Relaxed structures: AlAs0.1875P0.8125/AlAs0.625P0.375 on AlAs0.1875P0.8125(001)

Each layer is strained to the substrate's lattice, and an alloy is one quasirandom cell.

Bulk AlAs0.625P0.375, strained in its (001) plane (AlAs0.625P0.375), relaxed in r2SCAN+rVV10:
{"group": "Pm", "cell": {"a": 7.78, "b": 7.78, "c": 11.343, "beta": 90.0}, "sites": [["Al", "1a", 0.5004, 0, 0.571], ["Al", "1a", 0.506, 0, 0.06], ["Al", "1a", 0.9937, 0, 0.0584], ["Al", "1a", 0.9998, 0, 0.5645], ["Al", "1b", 0.5002, 0.5, 0.056], ["Al", "1b", 0.5061, 0.5, 0.567], ["Al", "1b", 0.9939, 0.5, 0.5604], ["Al", "1b", 0.9997, 0.5, 0.0545], ["Al", "2c", 0.2507, 0.2502, 0.3115], ["Al", "2c", 0.2557, 0.2561, 0.8115], ["Al", "2c", 0.7445, 0.2503, 0.8154], ["Al", "2c", 0.7491, 0.2561, 0.3156], ["As", "1a", 0.2515, 0, 0.9354], ["As", "1a", 0.2525, 0, 0.4397], ["As", "1a", 0.7476, 0, 0.4395], ["As", "1b", 0.2523, 0.5, 0.4398], ["As", "2c", 0.5019, 0.2519, 0.1854], ["As", "2c", 0.998, 0.2519, 0.1854], ["As", "2c", 0.9982, 0.252, 0.6898], ["P", "1a", 0.7483, 0, 0.9352], ["P", "1b", 0.2516, 0.5, 0.9355], ["P", "1b", 0.7476, 0.5, 0.4396], ["P", "1b", 0.7484, 0.5, 0.9354], ["P", "2c", 0.502, 0.2519, 0.6895]]}

A superlattice of the two layers (48 Al, 22 As and 26 P atoms), relaxed in r2SCAN:
96
Lattice="7.7796 0 0 0 7.7796 0 0 0 33.51" pbc="T T T"
Al 0.002 3.894 0.74
Al 3.888 3.935 0.694
Al 3.931 7.734 0.668
Al 7.736 7.776 0.713
P 1.961 3.907 2.082
P 5.819 3.906 2.065
As 1.96 7.764 2.086
P 5.818 7.763 2.088
Al 5.785 1.957 3.406
Al 1.997 1.987 3.455
Al 1.948 5.794 3.506
Al 5.83 5.821 3.457
P 3.907 1.961 4.837
As 7.765 1.96 4.817
P 3.905 5.819 4.839
P 7.764 5.818 4.834
Al 3.899 3.892 6.216
Al 7.772 3.926 6.245
Al 7.737 7.742 6.199
Al 3.931 7.778 6.17
P 1.952 3.895 7.582
P 5.828 3.895 7.583
As 1.951 7.775 7.582
P 5.827 7.774 7.584
Al 5.835 1.954 8.932
Al 5.829 5.826 8.939
Al 1.944 1.987 8.977
Al 1.95 5.794 8.984
P 3.905 1.961 10.309
P 7.764 1.961 10.31
P 3.905 5.819 10.311
P 7.764 5.819 10.31
Al 7.738 0 11.639
Al 3.929 7.775 11.633
Al 3.902 3.895 11.684
Al 7.768 3.89 11.69
P 1.95 3.897 13.034
As 1.949 7.774 13.032
P 5.829 7.773 13.032
P 5.83 3.896 13.052
Al 5.8 1.941 14.382
Al 1.981 1.985 14.415
Al 1.946 5.796 14.442
Al 5.832 5.838 14.41
P 3.899 1.948 15.786
As 7.771 1.947 15.807
P 3.898 5.832 15.782
P 7.771 5.832 15.783
Al 3.901 3.892 17.139
Al 3.889 7.777 17.141
Al 7.77 3.942 17.192
Al 0.001 7.726 17.193
As 1.963 3.907 18.599
As 5.818 3.906 18.618
As 1.962 7.762 18.621
As 5.818 7.762 18.622
Al 1.947 1.955 20.036
Al 5.833 1.951 20.042
Al 1.994 5.823 20.085
Al 5.786 5.827 20.091
As 0.002 1.966 21.487
As 3.888 1.964 21.489
As 0.002 5.815 21.486
P 3.888 5.814 21.492
Al 3.89 3.935 22.93
Al 3.889 7.733 22.853
Al 0.001 7.778 22.897
Al 0 3.893 22.973
P 1.959 3.905 24.313
P 5.82 3.905 24.313
As 1.96 7.766 24.315
As 5.82 7.766 24.315
Al 1.991 1.988 25.691
Al 5.788 1.989 25.692
Al 1.947 5.792 25.734
Al 5.832 5.792 25.736
As 0.001 1.957 27.092
P 3.889 1.959 27.091
P 0.001 5.819 27.088
P 3.889 5.82 27.091
Al 3.89 7.778 28.432
Al 0.004 3.937 28.502
Al 3.886 3.891 28.457
Al 0 7.73 28.477
As 1.96 3.905 29.932
As 5.82 3.905 29.913
As 1.96 7.763 29.909
As 5.82 7.763 29.909
Al 1.946 1.938 31.346
Al 5.834 1.949 31.334
Al 1.995 5.84 31.394
Al 5.786 5.829 31.382
As 3.896 1.95 32.789
As 7.773 1.951 32.79
P 3.897 5.829 32.79
As 7.774 5.829 32.786
